Relaxed surfaces of ZrCl2 (R3m)

Miller indices refer to the conventional cell with roughly a = 3.4 Å, c = 19.9 Å. A slab's termination, or an adsorbate's site, needn't be the most stable one. Unless it was free, the lattice is the bulk crystal's, which may come from another functional.

A (0001) slab (4 Cl and 2 Zr atoms), relaxed in r2SCAN with the first 2 atoms held:
6
Lattice="3.405 0 0 -1.7025 2.9488 0 0 0 25.163" pbc="T T F"
Cl 0 0 10.922
Cl 0 1.966 14.241
Cl 0 0 7.5
Zr 0 1.966 9.211
Zr 1.702 0.983 15.952
Cl 0 1.966 17.663

A (11-20) slab (20 Cl and 10 Zr atoms), relaxed in r2SCAN:
30
Lattice="5.8976 0 0 1.9659 6.7408 0 0 0 30.3223" pbc="T T F"
Cl 3.994 1.691 7.364
Cl 5.973 5.053 7.359
Zr 5.793 0.006 7.814
Zr 2.921 0 9.123
Cl 1.034 1.77 9.245
Cl 3 4.975 9.238
Cl 3.913 1.703 10.888
Cl 5.879 5.035 10.885
Zr 1.966 6.74 10.911
Cl 0.971 1.711 12.619
Cl 2.937 5.025 12.618
Zr 4.9 6.739 12.595
Cl 3.921 1.708 14.301
Cl 5.887 5.028 14.301
Zr 7.852 6.738 14.319
Cl 0.972 1.708 16.021
Cl 2.938 5.028 16.022
Zr 4.904 6.738 16.003
Cl 3.92 1.711 17.703
Cl 5.886 5.025 17.704
Zr 7.849 6.739 17.727
Cl 0.964 1.703 19.434
Cl 2.93 5.035 19.437
Zr 4.915 6.74 19.412
Cl 3.983 1.77 21.077
Cl 5.949 4.975 21.084
Zr 5.869 0 21.199
Zr 2.845 0.006 22.509
Cl 1.045 1.691 22.958
Cl 3.025 5.053 22.963

A (0 1 -1 11) slab (20 Cl and 10 Zr atoms), relaxed in r2SCAN with the first 15 atoms held:
30
Lattice="3.405 0 0 1.7025 12.7413 0 0 0 31.9445" pbc="T T F"
Cl 3.405 7.895 12.18
Zr 3.405 10.469 12.592
Cl 1.702 12.208 13.524
Cl 1.702 5.393 13.74
Zr 1.702 7.966 14.152
Cl 3.405 9.706 15.084
Cl 3.405 2.891 15.3
Zr 3.405 5.464 15.712
Cl 1.702 7.203 16.644
Cl 1.702 0.388 16.86
Zr 1.702 2.962 17.272
Cl 3.405 4.701 18.204
Cl 1.702 10.627 18.42
Zr 3.405 0.459 18.832
Cl 1.702 2.199 19.764
Cl 3.405 2.753 7.571
Cl 1.702 0.183 9.074
Zr 1.702 2.735 9.489
Cl 3.405 4.462 10.337
Cl 1.702 10.401 10.618
Zr 3.405 0.231 11.036
Cl 1.702 1.966 11.957
Cl 3.405 8.132 19.979
Zr 3.405 10.708 20.392
Cl 1.702 12.447 21.328
Cl 1.702 5.562 21.485
Zr 1.702 8.185 21.978
Cl 3.405 9.962 22.896
Zr 3.405 5.908 23.406
Cl 1.702 7.486 24.564

A (1 0 -1 10) slab (20 Cl and 10 Zr atoms), relaxed in r2SCAN with the first 15 atoms held:
30
Lattice="3.405 0 0 0 11.9186 0 0 0 32.8319" pbc="T T F"
Cl 1.702 0.157 12.503
Zr 1.702 9.486 12.803
Cl 0 7.708 13.658
Cl 0 2.589 14.171
Zr 0 0 14.47
Cl 1.702 10.14 15.325
Cl 1.702 5.021 15.839
Zr 1.702 2.432 16.138
Cl 0 0.653 16.993
Cl 0 7.452 17.506
Zr 0 4.863 17.806
Cl 1.702 3.085 18.661
Cl 1.702 9.884 19.174
Zr 1.702 7.295 19.473
Cl 0 5.517 20.329
Cl 0 4.694 7.561
Cl 1.702 7.19 9.18
Zr 1.702 4.621 9.477
Cl 0 2.856 10.245
Cl 0 9.641 10.834
Zr 0 7.053 11.138
Cl 1.702 5.277 11.979
Cl 0 0.391 20.84
Zr 0 9.717 21.14
Cl 1.702 7.939 22.002
Cl 1.702 2.896 22.457
Zr 1.702 0.252 22.834
Cl 0 10.355 23.674
Zr 0 2.465 24.361
Cl 1.702 0.837 25.447
